Relaxed structures: TaS2

In TaS2, one S atom in 24 (site 1 of 2) was replaced by Cl, As or Se. All runs used one cell of 36 atoms, in which the atoms and the lattice relaxed.

Cl substituting for S (site 1 of 2) in TaS2 (P63/mmc), 1 in 24, relaxed in r2SCAN+D3(BJ):
{"group": "P31m", "cell": {"a": 5.797, "c": 23.814}, "sites": [["Cl", "1a", 0, 0, 0.9406], ["S", "1a", 0, 0, 0.186], ["S", "1a", 0, 0, 0.3152], ["S", "1a", 0, 0, 0.5635], ["S", "2b", "1/3", "2/3", 0.1857], ["S", "2b", "1/3", "2/3", 0.3151], ["S", "2b", "1/3", "2/3", 0.5635], ["S", "2b", "1/3", "2/3", 0.9347], ["S", "3c", 0, 0.3165, 0.0647], ["S", "3c", 0, 0.3333, 0.4356], ["S", "3c", 0, 0.3335, 0.8133], ["S", "3c", 0, 0.3336, 0.6839], ["Ta", "3c", 0, 0.625, 0.0026], ["Ta", "3c", 0, 0.6664, 0.2505], ["Ta", "3c", 0, 0.6666, 0.4995], ["Ta", "3c", 0, 0.6671, 0.7486]]}

Cl substituting for S (site 1 of 2) in TaS2 (P63/mmc), 1 in 24, relaxed in rVV10:
{"group": "P31m", "cell": {"a": 5.873, "c": 23.953}, "sites": [["Cl", "1a", 0, 0, 0.9399], ["S", "1a", 0, 0, 0.1855], ["S", "1a", 0, 0, 0.3158], ["S", "1a", 0, 0, 0.5641], ["S", "2b", "1/3", "2/3", 0.1852], ["S", "2b", "1/3", "2/3", 0.3158], ["S", "2b", "1/3", "2/3", 0.5641], ["S", "2b", "1/3", "2/3", 0.9339], ["S", "3c", 0, 0.3161, 0.0653], ["S", "3c", 0, 0.3333, 0.435], ["S", "3c", 0, 0.3334, 0.8139], ["S", "3c", 0, 0.3334, 0.6834], ["Ta", "3c", 0, 0.6239, 0.0025], ["Ta", "3c", 0, 0.6664, 0.2506], ["Ta", "3c", 0, 0.6665, 0.4996], ["Ta", "3c", 0, 0.6668, 0.7486]]}

Cl substituting for S (site 1 of 2) in TaS2 (P63/mmc), 1 in 24, relaxed in HSE06+D3(BJ):
{"group": "P31m", "cell": {"a": 5.712, "c": 22.864}, "sites": [["Cl", "1a", 0, 0, 0.9385], ["S", "1a", 0, 0, 0.1836], ["S", "1a", 0, 0, 0.3182], ["S", "1a", 0, 0, 0.5663], ["S", "2b", "1/3", "2/3", 0.1833], ["S", "2b", "1/3", "2/3", 0.3182], ["S", "2b", "1/3", "2/3", 0.5663], ["S", "2b", "1/3", "2/3", 0.932], ["S", "3c", 0, 0.6658, 0.8154], ["S", "3c", 0, 0.6658, 0.6806], ["S", "3c", 0, 0.6668, 0.4323], ["S", "3c", 0, 0.6832, 0.0684], ["Ta", "3c", 0, 0.3317, 0.748], ["Ta", "3c", 0, 0.3335, 0.4993], ["Ta", "3c", 0, 0.3336, 0.2509], ["Ta", "3c", 0, 0.3732, 0.0031]]}

As substituting for S (site 1 of 2) in TaS2 (P63/mmc), 1 in 24, relaxed in r2SCAN+D3(BJ):
{"group": "P31m", "cell": {"a": 5.795, "c": 23.694}, "sites": [["As", "1a", 0, 0, 0.073], ["S", "1a", 0, 0, 0.4353], ["S", "1a", 0, 0, 0.6849], ["S", "1a", 0, 0, 0.8149], ["S", "2b", "1/3", "2/3", 0.0637], ["S", "2b", "1/3", "2/3", 0.4353], ["S", "2b", "1/3", "2/3", 0.6849], ["S", "2b", "1/3", "2/3", 0.8148], ["S", "3c", 0, 0.3322, 0.1845], ["S", "3c", 0, 0.3324, 0.3145], ["S", "3c", 0, 0.3334, 0.5638], ["S", "3c", 0, 0.3359, 0.936], ["Ta", "3c", 0, 0.6654, 0.2495], ["Ta", "3c", 0, 0.6666, 0.7499], ["Ta", "3c", 0, 0.6667, 0.4996], ["Ta", "3c", 0, 0.6737, 0.0003]]}

As substituting for S (site 1 of 2) in TaS2 (P63/mmc), 1 in 24, relaxed in rVV10:
{"group": "P31m", "cell": {"a": 5.87, "c": 23.882}, "sites": [["As", "1a", 0, 0, 0.0738], ["S", "1a", 0, 0, 0.435], ["S", "1a", 0, 0, 0.6842], ["S", "1a", 0, 0, 0.8152], ["S", "2b", "1/3", "2/3", 0.0635], ["S", "2b", "1/3", "2/3", 0.435], ["S", "2b", "1/3", "2/3", 0.6842], ["S", "2b", "1/3", "2/3", 0.8151], ["S", "3c", 0, 0.664, 0.9349], ["S", "3c", 0, 0.6666, 0.5645], ["S", "3c", 0, 0.667, 0.3155], ["S", "3c", 0, 0.6672, 0.1846], ["Ta", "3c", 0, 0.3261, 0.9996], ["Ta", "3c", 0, 0.3333, 0.4998], ["Ta", "3c", 0, 0.3334, 0.7497], ["Ta", "3c", 0, 0.3336, 0.2501]]}

As substituting for S (site 1 of 2) in TaS2 (P63/mmc), 1 in 24, relaxed in HSE06+D3(BJ):
{"group": "P31m", "cell": {"a": 5.708, "c": 22.665}, "sites": [["As", "1a", 0, 0, 0.0774], ["S", "1a", 0, 0, 0.4316], ["S", "1a", 0, 0, 0.6822], ["S", "1a", 0, 0, 0.8182], ["S", "2b", "1/3", "2/3", 0.068], ["S", "2b", "1/3", "2/3", 0.4316], ["S", "2b", "1/3", "2/3", 0.6821], ["S", "2b", "1/3", "2/3", 0.8181], ["S", "3c", 0, 0.3289, 0.1807], ["S", "3c", 0, 0.33, 0.3165], ["S", "3c", 0, 0.3334, 0.5669], ["S", "3c", 0, 0.3359, 0.9335], ["Ta", "3c", 0, 0.661, 0.2487], ["Ta", "3c", 0, 0.6666, 0.7501], ["Ta", "3c", 0, 0.6668, 0.4993], ["Ta", "3c", 0, 0.6725, 0.0012]]}

Se substituting for S (site 1 of 2) in TaS2 (P63/mmc), 1 in 24, relaxed in r2SCAN+D3(BJ) (doubtful):
{"group": "P31m", "cell": {"a": 5.793, "c": 23.813}, "sites": [["S", "1a", 0, 0, 0.1859], ["S", "1a", 0, 0, 0.3152], ["S", "1a", 0, 0, 0.5637], ["S", "2b", "1/3", "2/3", 0.1859], ["S", "2b", "1/3", "2/3", 0.3152], ["S", "2b", "1/3", "2/3", 0.5637], ["S", "2b", "1/3", "2/3", 0.9379], ["S", "3c", 0, 0.3322, 0.0657], ["S", "3c", 0, 0.3333, 0.4357], ["S", "3c", 0, 0.3336, 0.6841], ["S", "3c", 0, 0.3342, 0.8134], ["Se", "1a", 0, 0, 0.9306], ["Ta", "3c", 0, 0.6642, 0.0019], ["Ta", "3c", 0, 0.6667, 0.2505], ["Ta", "3c", 0, 0.6667, 0.4997], ["Ta", "3c", 0, 0.6672, 0.7487]]}

Se substituting for S (site 1 of 2) in TaS2 (P63/mmc), 1 in 24, relaxed in rVV10:
{"group": "P31m", "cell": {"a": 5.868, "c": 23.971}, "sites": [["S", "1a", 0, 0, 0.4358], ["S", "1a", 0, 0, 0.6841], ["S", "1a", 0, 0, 0.8146], ["S", "2b", "1/3", "2/3", 0.0626], ["S", "2b", "1/3", "2/3", 0.4358], ["S", "2b", "1/3", "2/3", 0.6841], ["S", "2b", "1/3", "2/3", 0.8146], ["S", "3c", 0, 0.6657, 0.1861], ["S", "3c", 0, 0.6664, 0.3166], ["S", "3c", 0, 0.6667, 0.5649], ["S", "3c", 0, 0.6677, 0.9336], ["Se", "1a", 0, 0, 0.0704], ["Ta", "3c", 0, 0.3329, 0.2514], ["Ta", "3c", 0, 0.3333, 0.5003], ["Ta", "3c", 0, 0.3333, 0.7494], ["Ta", "3c", 0, 0.3355, 0.9979]]}

Se substituting for S (site 1 of 2) in TaS2 (P63/mmc), 1 in 24, relaxed in HSE06+D3(BJ):
{"group": "P31m", "cell": {"a": 5.707, "c": 22.799}, "sites": [["S", "1a", 0, 0, 0.433], ["S", "1a", 0, 0, 0.6819], ["S", "1a", 0, 0, 0.8171], ["S", "2b", "1/3", "2/3", 0.0657], ["S", "2b", "1/3", "2/3", 0.433], ["S", "2b", "1/3", "2/3", 0.6819], ["S", "2b", "1/3", "2/3", 0.8171], ["S", "3c", 0, 0.3323, 0.9312], ["S", "3c", 0, 0.3333, 0.5675], ["S", "3c", 0, 0.3343, 0.3187], ["S", "3c", 0, 0.3351, 0.1835], ["Se", "1a", 0, 0, 0.0729], ["Ta", "3c", 0, 0.6644, 0.9982], ["Ta", "3c", 0, 0.6667, 0.7495], ["Ta", "3c", 0, 0.6667, 0.5003], ["Ta", "3c", 0, 0.6684, 0.2511]]}
